Relaxed structures from a DFT study of Si in place of Hf paired with a vacancy of O at the 180° domain wall on (010) in polar orthorhombic (Pca21) HfO2

They can include metastable forms and reference structures, such as a clean host or a free molecule. Learned potentials proposed many of the starting structures, and made any amorphous part.

The defect with the wall at one place (Hf55O111Si), relaxed in r2SCAN+rVV10:
167
Lattice="5.0433 5.2312 0 -5.0433 5.2312 0 0.0001 0.0002 35.0619" pbc="T T T"
O -1.238 1.373 0.23
O -3.757 6.48 0.227
O 1.286 6.48 0.227
O -1.238 6.604 0.23
Hf 0.071 2.796 1.145
Hf -2.451 5.05 1.141
Hf 2.593 5.05 1.141
Hf 0.071 8.027 1.145
O -3.093 3.279 2.117
O 1.95 3.279 2.117
O -0.575 4.558 2.118
O -0.575 9.789 2.118
O -0.543 1.936 2.886
O -3.068 5.893 2.885
O 1.975 5.893 2.885
O -0.543 7.167 2.886
Hf 0.127 0.161 3.835
Hf 0.127 5.392 3.834
Hf -2.395 7.662 3.831
Hf 2.648 7.661 3.831
O -1.13 3.83 4.803
O -3.653 3.983 4.804
O 1.39 3.983 4.804
O -1.13 9.061 4.804
O -1.125 1.213 5.219
O -1.125 6.444 5.219
O -3.645 6.599 5.219
O 1.399 6.598 5.22
Hf 0.14 2.767 6.166
Hf -2.38 5.037 6.162
Hf 2.663 5.037 6.163
Hf 0.14 7.997 6.167
O -3.057 3.276 7.158
O 1.986 3.276 7.157
O -0.537 4.521 7.157
O -0.539 9.75 7.159
O -0.516 1.899 7.885
O -3.039 5.89 7.884
O 2.005 5.887 7.887
O -0.514 7.131 7.887
Hf -2.345 7.645 8.85
Hf -4.864 5.37 8.852
Hf 0.178 5.365 8.856
Hf 2.699 7.645 8.851
O -1.075 3.801 9.825
O -3.601 3.973 9.829
O 1.445 3.966 9.833
O -1.075 9.037 9.833
O -1.068 1.187 10.24
O -1.07 6.423 10.236
O -3.59 6.586 10.234
O 1.454 6.58 10.236
Hf 0.192 2.742 11.196
Hf -2.327 5.022 11.188
Hf 2.719 5.013 11.184
Hf 0.199 7.98 11.184
O -2.994 3.251 12.168
O 2.033 3.259 12.193
O -0.477 4.508 12.161
O -0.492 9.722 12.202
O -0.471 1.874 12.92
O -2.996 5.875 12.902
O 2.063 5.867 12.905
O -0.457 7.12 12.906
Hf -4.826 5.352 13.896
Hf 0.234 5.351 13.858
Hf -2.272 7.632 13.88
Hf 2.734 7.621 13.869
O -1.019 3.791 14.796
O -3.553 3.942 14.811
O 1.486 3.952 14.866
O -1.034 9.027 14.923
O -1.013 6.377 15.234
O -3.53 6.563 15.243
O -1.013 1.207 15.325
O 1.5 6.548 15.251
Hf 0.272 2.771 16.15
Hf -2.277 4.962 16.158
Hf 0.24 7.931 16.246
Hf 2.75 5.052 16.299
O -2.928 3.202 17.134
O 2.036 3.28 17.185
O -0.487 4.389 17.187
O -0.303 9.765 17.246
O -2.983 5.801 17.892
O 1.968 5.91 17.933
O -0.594 7.139 17.882
Si -4.565 5.431 18.463
Hf -0.007 5.409 18.913
Hf -2.508 7.698 18.98
Hf 2.478 7.678 19.015
O -3.924 4.173 19.616
O -1.307 3.906 19.769
O 1.226 4.032 19.832
O -1.369 9.01 19.956
O -1.271 6.457 20.239
O 1.173 6.66 20.23
O 1.292 1.448 20.312
O -1.384 1.447 20.412
Hf -0.032 2.824 21.201
Hf -2.594 5.136 21.188
Hf 2.563 5.106 21.18
Hf -0.057 8.088 21.215
O -3.217 3.342 22.068
O -0.72 4.609 22.148
O 1.826 3.366 22.212
O 4.388 4.635 22.181
O 1.839 5.969 22.91
O -0.697 7.23 22.92
O -0.647 2.024 22.988
O -3.193 5.939 22.951
Hf -0.021 0.239 23.91
Hf -0.023 5.445 23.86
Hf -2.557 7.723 23.89
Hf 2.501 7.715 23.851
O 1.203 3.919 24.836
O -1.314 4.026 24.822
O 3.73 4.028 24.827
O 1.212 9.138 24.8
O 1.237 1.412 25.29
O -1.276 6.519 25.265
O 3.742 6.533 25.28
O 1.24 6.644 25.255
Hf -0.063 2.839 26.199
Hf -2.571 5.092 26.189
Hf 2.46 5.096 26.195
Hf -0.052 8.06 26.187
O -1.923 3.324 27.164
O 3.123 3.319 27.159
O 0.601 4.6 27.168
O 0.603 9.829 27.15
O 0.592 1.986 27.939
O -1.921 5.929 27.932
O 3.121 5.926 27.938
O 0.601 7.214 27.93
Hf -0.05 0.205 28.879
Hf -0.053 5.44 28.888
Hf -2.573 7.7 28.878
Hf 2.472 7.698 28.883
O 1.223 3.881 29.844
O -1.297 4.017 29.844
O 3.746 4.017 29.843
O 1.222 9.111 29.841
O -1.304 1.403 30.27
O -3.825 6.489 30.268
O 1.218 6.492 30.27
O -1.306 6.637 30.269
Hf -0.033 2.808 31.211
Hf -2.557 5.079 31.208
Hf 2.488 5.078 31.208
Hf -0.034 8.041 31.211
O -1.889 3.305 32.178
O 3.155 3.306 32.179
O -4.406 4.574 32.179
O 0.637 4.574 32.18
O -1.87 5.907 32.95
O 0.648 1.965 32.951
O 3.173 5.907 32.951
O 0.648 7.197 32.951
Hf 0.008 0.191 33.902
Hf 0.009 5.422 33.901
Hf -2.513 7.674 33.898
Hf 2.53 7.674 33.898
O -1.208 3.869 34.835
O -3.731 3.987 34.839
O 1.312 3.987 34.839
O -1.208 9.1 34.836

The defect with the wall at one place (Hf55O111Si), relaxed in r2SCAN+rVV10:
167
Lattice="5.0433 5.2312 0 -5.0433 5.2312 0 0.0001 0.0002 35.0619" pbc="T T T"
O -1.11 1.369 0.23
O -3.63 6.482 0.226
O 1.413 6.482 0.226
O -1.11 6.6 0.23
Hf 0.182 2.791 1.149
Hf -2.339 5.051 1.146
Hf 2.704 5.051 1.145
Hf 0.182 8.022 1.149
O -2.998 3.279 2.115
O 2.045 3.279 2.115
O -0.48 4.554 2.115
O -0.48 9.785 2.116
O -0.474 1.941 2.888
O -2.999 5.885 2.886
O 2.044 5.885 2.886
O -0.474 7.173 2.888
Hf -4.87 5.394 3.837
Hf 0.174 5.395 3.836
Hf -2.349 7.656 3.833
Hf 2.694 7.656 3.833
O -1.103 3.833 4.799
O -3.626 3.977 4.8
O 1.417 3.977 4.799
O -1.103 9.064 4.8
O -1.099 1.209 5.217
O -1.099 6.44 5.217
O -3.619 6.599 5.217
O 1.424 6.599 5.218
Hf 0.147 2.762 6.164
Hf -2.372 5.038 6.161
Hf 2.67 5.038 6.162
Hf 0.147 7.992 6.165
O -3.067 3.278 7.152
O 1.975 3.278 7.151
O -0.548 4.514 7.151
O -0.549 9.744 7.152
O -0.554 1.903 7.88
O -3.077 5.882 7.879
O 1.967 5.878 7.882
O -0.551 7.135 7.882
Hf 0.12 0.143 8.849
Hf -2.403 7.639 8.847
Hf 2.641 7.639 8.847
Hf 0.119 5.367 8.853
O -1.153 3.803 9.815
O -3.679 3.966 9.819
O 1.367 3.959 9.824
O -1.153 9.04 9.823
O -1.149 6.419 10.228
O 3.896 6.415 10.233
O -3.669 6.586 10.226
O 1.375 6.581 10.229
Hf 0.095 2.737 11.19
Hf -2.426 5.023 11.182
Hf 2.622 5.015 11.177
Hf 0.102 7.977 11.176
O -0.592 4.501 12.148
O -3.109 3.252 12.157
O 1.918 3.261 12.18
O -0.605 9.719 12.187
O -0.611 1.88 12.915
O -3.139 5.865 12.892
O 1.922 5.86 12.894
O -0.601 7.125 12.895
Hf 0.071 5.357 13.846
Hf 0.05 0.12 13.891
Hf -2.438 7.622 13.869
Hf 2.572 7.615 13.864
O -1.204 3.804 14.781
O -3.737 3.932 14.797
O 1.302 3.949 14.848
O -1.223 9.029 14.896
O -1.197 6.372 15.223
O 1.317 6.545 15.236
O -3.714 6.56 15.232
O 3.842 6.441 15.319
Hf 0.077 2.779 16.122
Hf -2.48 4.962 16.154
Hf 0.031 7.917 16.225
Hf 2.544 5.053 16.299
O 1.898 8.428 17.112
O 1.826 3.279 17.157
O -0.709 4.378 17.183
O -0.525 9.753 17.19
O -3.232 5.788 17.893
O 1.698 5.911 17.924
O -0.84 7.141 17.867
Si -4.832 5.399 18.427
Hf -0.3 5.431 18.908
Hf 2.244 2.482 18.98
Hf 2.19 7.675 18.998
O 0.837 9.337 19.559
O 0.904 3.949 19.744
O -1.622 3.977 19.738
O 3.379 3.922 19.817
O 0.856 6.726 20.247
O -1.585 6.466 20.261
O 0.999 1.506 20.373
O 3.339 6.618 20.368
Hf -0.407 2.816 21.146
Hf 2.148 5.097 21.132
Hf -2.946 5.118 21.153
Hf -0.442 8.165 21.155
O -2.333 3.39 22.113
O 0.226 4.597 22.071
O 0.238 9.834 22.084
O 2.769 3.401 22.153
O -0.295 1.982 22.992
O -2.814 5.984 22.978
O 2.232 5.969 22.977
O -0.302 7.206 22.965
Hf -2.19 2.47 23.908
Hf -4.703 5.485 23.928
Hf 0.341 5.474 23.887
Hf -2.174 7.694 23.936
O -3.488 3.891 24.817
O 1.556 3.884 24.82
O -0.963 4.051 24.814
O -0.958 9.286 24.821
O -0.985 1.318 25.311
O -0.98 6.546 25.309
O -3.507 6.611 25.313
O 1.537 6.618 25.302
Hf 0.256 2.842 26.201
Hf -2.258 5.085 26.198
Hf 2.775 5.091 26.195
Hf 0.262 8.069 26.203
O -1.626 3.319 27.166
O -4.141 4.597 27.17
O 0.896 4.6 27.169
O -1.628 8.55 27.163
O 0.863 1.98 27.943
O -1.653 5.932 27.943
O 3.388 5.93 27.943
O 0.866 7.21 27.945
Hf -2.321 2.469 28.885
Hf -4.844 5.434 28.886
Hf 0.199 5.434 28.889
Hf -2.322 7.702 28.882
O -3.588 3.877 29.846
O 1.455 3.878 29.846
O -1.065 4.018 29.846
O -1.065 9.249 29.845
O -1.073 1.399 30.275
O -3.593 6.494 30.273
O 1.451 6.495 30.275
O -1.073 6.63 30.275
Hf 0.18 2.812 31.211
Hf -2.343 5.074 31.207
Hf 2.701 5.073 31.207
Hf 0.179 8.043 31.211
O -1.7 3.297 32.177
O -4.218 4.581 32.179
O 0.826 4.581 32.179
O -1.7 8.529 32.177
O 0.811 1.962 32.954
O -1.708 5.909 32.953
O 3.336 5.909 32.953
O 0.811 7.193 32.954
Hf 0.155 0.186 33.899
Hf 0.155 5.417 33.899
Hf -2.366 7.676 33.895
Hf 2.677 7.676 33.895
O -1.077 3.871 34.837
O -3.601 3.983 34.84
O 1.442 3.983 34.84
O -1.077 9.102 34.837
